Relaxed structures from a DFT study of these cases:
- methoxo(methyl)bis(methylcyclopentadienyl)hafnium adsorbed on β-Si3N4(0001) with 6.0 OH and 6.0 NH per nm²
- the reaction O-H* + Hf(MeCp)2Me(OMe) → O-Hf(MeCp)2Me* + MeOH (Hf(MeCp)2Me(OMe) = methoxo(methyl)bis(methylcyclopentadienyl)hafnium) on β-Si3N4(0001) with 6.0 OH and 6.0 NH per nm²
- the reaction O-H* + Hf(MeCp)2Me(OMe) → O-Hf(MeCp)2(OMe)* + CH4 (Hf(MeCp)2Me(OMe) = methoxo(methyl)bis(methylcyclopentadienyl)hafnium) on β-Si3N4(0001) with 6.0 OH and 6.0 NH per nm²

They can include metastable forms and reference structures, such as a clean host or a free molecule. Learned potentials proposed many of the starting structures, and made any amorphous part.

A slab (C14H56HfN60O10Si45), relaxed in r2SCAN+rVV10 with the first 60 atoms held:
186
Lattice="13.1581 0 0 -6.5791 11.3953 0 0 0 30" pbc="T T F"
H 10.907 0.976 6
H 6.859 1.361 6
H 1.971 1.461 6
H 4.328 4.775 6
H 0.28 5.159 6
H 8.55 5.26 6
H -2.251 8.573 6
H 6.859 8.958 6
H 1.971 9.058 6
H 4.546 1.866 6.36
H -0.657 2.727 6.36
H 9.268 3.005 6.359
H -2.033 5.664 6.36
H 5.922 6.525 6.36
H 2.69 6.803 6.359
H 4.546 9.463 6.36
H -0.657 10.323 6.36
H -3.89 10.602 6.359
N 8.772 0 7.197
Si 10.487 0.212 7.197
Si 7.731 1.378 7.197
Si 1.52 2.207 7.197
N -0.203 2.392 7.197
N 4.609 2.426 7.197
N 8.752 2.779 7.197
N 2.193 3.798 7.197
Si 3.908 4.011 7.197
Si 1.152 5.177 7.197
Si 8.099 6.006 7.197
N -1.97 6.225 7.197
N 6.376 6.19 7.197
N 2.173 6.577 7.197
N -4.386 7.597 7.197
Si -2.672 7.809 7.197
Si 7.731 8.975 7.197
Si 1.52 9.804 7.197
N -0.203 9.989 7.197
N 4.609 10.023 7.197
N -4.406 10.375 7.197
N 4.386 0 8.649
N 10.985 1.02 8.649
N 1.97 1.372 8.649
N 6.782 1.406 8.649
Si 5.059 1.591 8.649
Si -1.152 2.42 8.649
Si 9.251 3.586 8.649
N -2.193 3.798 8.649
N 4.406 4.818 8.649
N 0.203 5.205 8.649
N 8.549 5.171 8.649
Si -1.52 5.39 8.649
Si 5.427 6.218 8.649
Si 2.672 7.384 8.649
N 4.386 7.597 8.649
N -2.173 8.617 8.649
N 1.97 8.969 8.649
N 6.782 9.003 8.649
Si 5.059 9.188 8.649
Si -1.152 10.017 8.649
Si -3.908 11.183 8.649
N 8.773 0.005 10.115
Si 10.492 0.2 10.098
Si 7.738 1.391 10.101
Si 1.506 2.208 10.098
N -0.22 2.401 10.099
N 4.613 2.404 10.103
N 8.766 2.791 10.099
N 2.193 3.798 10.121
Si 3.915 3.993 10.099
Si 1.162 5.19 10.095
Si 8.081 6.006 10.097
N -1.968 6.21 10.101
N 6.356 6.192 10.101
N 2.186 6.591 10.1
N 8.767 7.595 10.117
Si -2.672 7.8 10.101
Si 7.738 8.987 10.096
Si 1.511 9.809 10.096
N -0.217 9.988 10.102
N 4.616 10.008 10.098
N -4.395 10.386 10.098
N 11.001 0.998 11.547
N 1.942 1.371 11.549
N 0.217 5.226 11.543
N 8.518 5.169 11.549
N 1.987 8.992 11.538
N 6.795 9.023 11.545
N 6.8 1.428 11.554
Si 5.08 1.577 11.568
Si -1.163 2.41 11.56
Si 9.243 3.599 11.564
N 4.415 4.788 11.551
Si -1.503 5.392 11.564
Si 5.408 6.2 11.562
Si 2.664 7.408 11.563
N -2.187 8.599 11.556
Si 5.074 9.184 11.561
Si -1.155 9.991 11.572
Si -3.909 11.196 11.561
N -2.194 3.803 11.666
N 4.387 7.594 11.664
N -2.191 11.386 11.66
N -0.133 9.962 12.933
Si 10.477 0.227 13.014
Si 7.723 1.35 13.028
Si 1.537 2.212 13.015
N -0.167 2.422 12.968
N 4.566 2.438 12.971
N 8.758 2.732 12.97
Si 3.891 4.014 13.019
Si 1.156 5.155 13.002
Si 8.102 6.01 13.008
N -2.014 6.246 12.984
N 6.4 6.21 12.973
N 2.167 6.534 12.961
Si -2.692 7.833 13.025
Si 7.727 8.952 13.007
Si 1.55 9.818 13.009
N 4.575 10.043 12.971
N -4.402 10.326 12.969
N 8.784 0.006 13.138
N 2.193 3.794 13.149
N 8.759 7.585 13.137
H 4.119 1.814 13.642
H 9.535 2.629 13.624
H -0.464 3.15 13.619
H -2.521 5.619 13.61
H 6.1 6.935 13.624
H 4.092 9.426 13.625
H -3.617 10.216 13.614
H 2.911 6.486 13.654
H -0.624 10.119 13.806
H 1.878 0.421 14.212
H 11.857 1.419 14.217
H 8.45 4.219 14.208
H 5.262 5.199 14.237
H -0.607 5.705 14.157
H 6 9.549 14.203
O 10.945 1.095 14.317
O 2.046 1.373 14.32
H 6.04 1.982 14.27
O 4.35 4.878 14.326
O 0.149 5.101 14.287
O 8.617 5.173 14.318
O -2.233 8.751 14.283
O 6.738 8.921 14.309
O 2.115 9.039 14.331
O 6.779 1.36 14.354
H 1.825 8.122 14.414
H -2.445 8.399 15.212
H -0.215 7.613 15.289
H -2.456 4.35 15.585
H 8.393 7.348 16.033
H -0.918 3.768 16.24
H -1.263 10.172 16.242
H 0.45 10.583 16.156
C 0.092 7.614 16.325
H -4.479 9.076 16.298
C -1.985 3.861 16.441
H 10.755 2.852 16.505
O -2.84 7.866 16.607
H 0.689 5.502 16.677
C -4.244 8.072 16.665
C -0.32 10.14 16.793
C 0.548 6.497 17.067
C 0.055 8.747 17.175
H 8.857 5.4 17.363
C -2.252 4.617 17.702
H 8.539 7.991 17.689
H -0.423 10.773 17.674
C 9.696 5.282 18.033
Hf -1.665 7.055 18.027
C 0.794 6.938 18.39
C 0.485 8.316 18.453
C -1.418 4.681 18.847
H -0.426 4.26 18.917
H 1.152 6.33 19.208
H 0.556 8.944 19.328
H -1.966 9.589 19.258
C 9.791 5.762 19.354
C -2.243 8.579 19.577
H -3.327 8.573 19.73
C -2.093 5.4 19.858
H 9.04 6.323 19.886
H -1.79 8.416 20.56
H -1.709 5.635 20.839
